Relaxed structures from a DFT study of gaseous NiF(dmamp); name: (1-dimethylamino-2-methyl-2-propoxo)fluoronickel

They can include metastable forms and fragments. An ion may have rearranged or come apart. Learned potentials proposed many of the starting structures.

The neutral form of NiF(dmamp) (6 C, 1 F, 14 H, 1 N, 1 Ni and 1 O atoms, triplet), relaxed in ωB97X-D3(BJ):
24
pbc="F F F"
Ni -0.621 1.869 0.85
F 0.12 3.021 1.991
O -1.574 1.017 -0.393
C -0.991 -0.159 -0.911
C -2.103 -1.171 -1.21
C -0.254 0.185 -2.214
C -0.062 -0.775 0.17
N 0.657 0.259 0.952
C 1.966 0.62 0.386
C 0.828 -0.13 2.36
H -2.779 -0.761 -1.975
H -2.692 -1.364 -0.301
H -1.694 -2.126 -1.579
H -0.986 0.528 -2.96
H 0.461 1.006 -2.065
H 0.282 -0.687 -2.625
H 0.648 -1.506 -0.256
H -0.705 -1.312 0.882
H 1.859 0.917 -0.663
H 2.376 1.468 0.952
H 2.666 -0.234 0.444
H 1.469 -1.026 2.452
H 1.281 0.708 2.907
H -0.154 -0.345 2.806

The cation of NiF(dmamp) (6 C, 1 F, 14 H, 1 N, 1 Ni and 1 O atoms, charge +1, doublet), relaxed in ωB97X-D3(BJ):
24
pbc="F F F"
Ni -0.558 1.746 0.862
F 0.21 2.728 2.034
O -1.427 1.008 -0.364
C -0.936 -0.226 -0.942
C -2.139 -1.136 -1.178
C -0.249 0.121 -2.262
C -0.017 -0.809 0.139
N 0.617 0.305 0.944
C 1.93 0.757 0.401
C 0.779 -0.106 2.369
H -2.819 -0.677 -1.909
H -2.692 -1.31 -0.243
H -1.805 -2.106 -1.578
H -0.988 0.534 -2.963
H 0.547 0.868 -2.142
H 0.183 -0.786 -2.711
H 0.779 -1.46 -0.253
H -0.622 -1.389 0.847
H 1.825 1.058 -0.645
H 2.289 1.6 1.003
H 2.637 -0.084 0.472
H 1.404 -1.012 2.392
H 1.259 0.706 2.926
H -0.205 -0.327 2.802

The anion of NiF(dmamp) (6 C, 1 F, 14 H, 1 N, 1 Ni and 1 O atoms, charge -1, doublet), relaxed in ωB97X-D3(BJ):
24
pbc="F F F"
Ni 0.555 -0.905 1.916
F -0.412 -1.088 3.529
O 1.74 -0.864 0.379
C 1.039 -0.5 -0.749
C 2.012 -0.024 -1.849
C 0.233 -1.698 -1.306
C 0.106 0.707 -0.419
N -0.644 0.505 0.827
C -0.69 1.688 1.678
C -1.987 -0.026 0.639
H 1.491 0.305 -2.768
H 2.623 0.81 -1.466
H 2.694 -0.85 -2.108
H -0.373 -2.139 -0.501
H -0.422 -1.427 -2.157
H 0.941 -2.474 -1.64
H 0.77 1.571 -0.265
H -0.579 0.956 -1.258
H -1.283 2.512 1.216
H -1.136 1.409 2.644
H 0.332 2.043 1.869
H -2.386 -0.333 1.618
H -1.961 -0.908 -0.01
H -2.665 0.729 0.181
